Relaxed crystal structures

SiTeS (P21/c), relaxed in vdW-DF-cx:
{"group": "P2_1/c", "cell": {"a": 7.287, "b": 7.631, "c": 6.627, "beta": 113.28}, "sites": [["Si", "4e", 0.1327, 0.1246, 0.1395], ["Te", "4e", 0.2897, 0.1066, 0.5553], ["S", "4e", 0.1901, 0.6221, 0.5153]]}

Bi2Te2S (R-3m), relaxed in vdW-DF-cx:
{"group": "R-3m", "cell": {"a": 4.243, "c": 29.787}, "sites": [["Bi", "6c", 0, 0, 0.3911], ["Te", "6c", 0, 0, 0.2152], ["S", "3a", 0, 0, 0]]}

Tl6TeS2 (P31m), relaxed in vdW-DF-cx:
{"group": "P31m", "cell": {"a": 7.202, "c": 6.051}, "sites": [["Tl", "3c", 0.282, 0, 0], ["Tl", "3c", 0.568, 0, 0.4568], ["Te", "1a", 0, 0, 0.5639], ["S", "2b", "1/3", "2/3", 0.7847]]}

Tl2S (P31m), relaxed in vdW-DF-cx:
{"group": "P31m", "cell": {"a": 7.045, "c": 5.987}, "sites": [["Tl", "3c", 0.2882, 0, 0], ["Tl", "3c", 0.6231, 0, 0.4485], ["S", "1a", 0, 0, 0.6226], ["S", "2b", "1/3", "2/3", 0.7711]]}

Sb2TeS2 (R3m), relaxed in vdW-DF-cx:
{"group": "R3m", "cell": {"a": 4.017, "c": 28.102}, "sites": [["Sb", "3a", 0, 0, 0], ["Sb", "3a", 0, 0, 0.2099], ["Te", "3a", 0, 0, 0.3979], ["S", "3a", 0, 0, 0.6034], ["S", "3a", 0, 0, 0.827]]}

Bi3TeS2 (P-3m1), relaxed in vdW-DF-cx:
{"group": "P-3m1", "cell": {"a": 4.196, "c": 22.906}, "sites": [["Bi", "2c", 0, 0, 0.1115], ["Bi", "2d", "1/3", "2/3", 0.2635], ["Bi", "2d", "1/3", "2/3", 0.5391], ["Te", "2c", 0, 0, 0.3441], ["S", "2d", "1/3", "2/3", 0.0537], ["S", "2d", "1/3", "2/3", 0.8107]]}

Sb2SiTe4 (R-3m), relaxed in vdW-DF-cx:
{"group": "R-3m", "cell": {"a": 4.214, "c": 40.378}, "sites": [["Sb", "6c", 0, 0, 0.423], ["Si", "3a", 0, 0, 0], ["Te", "6c", 0, 0, 0.1331], ["Te", "6c", 0, 0, 0.2941]]}

Bi4Te3S3 (R3m), relaxed in vdW-DF-cx:
{"group": "R3m", "cell": {"a": 4.181, "c": 58.46}, "sites": [["Bi", "3a", 0, 0, 0], ["Bi", "3a", 0, 0, 0.1005], ["Bi", "3a", 0, 0, 0.4939], ["Bi", "3a", 0, 0, 0.6064], ["Te", "3a", 0, 0, 0.1919], ["Te", "3a", 0, 0, 0.4029], ["Te", "3a", 0, 0, 0.9085], ["S", "3a", 0, 0, 0.3035], ["S", "3a", 0, 0, 0.69], ["S", "3a", 0, 0, 0.7978]]}

BiSiTe3 (P-31m), relaxed in vdW-DF-cx:
{"group": "P-31m", "cell": {"a": 7.27, "c": 7.112}, "sites": [["Bi", "2c", "1/3", "2/3", 0], ["Si", "2e", 0, 0, 0.1633], ["Te", "6k", 0.3296, 0, 0.2824]]}

InSiTe3 (P-31m), relaxed in vdW-DF-cx:
{"group": "P-31m", "cell": {"a": 7.062, "c": 7.036}, "sites": [["In", "2c", "1/3", "2/3", 0], ["Si", "2e", 0, 0, 0.1649], ["Te", "6k", 0.3411, 0, 0.2725]]}

AlSiTe3 (P-31m), relaxed in vdW-DF-cx:
{"group": "P-31m", "cell": {"a": 6.852, "c": 7.014}, "sites": [["Al", "2c", "1/3", "2/3", 0], ["Si", "2e", 0, 0, 0.1632], ["Te", "6k", 0.3566, 0, 0.2546]]}

SiS2 (P21/c), relaxed in vdW-DF-cx:
{"group": "P2_1/c", "cell": {"a": 6.156, "b": 7.778, "c": 5.822, "beta": 103.36}, "sites": [["Si", "4e", 0.1233, 0.1353, 0.1209], ["S", "4e", 0.231, 0.6082, 0.5105], ["S", "4e", 0.2543, 0.137, 0.4966]]}
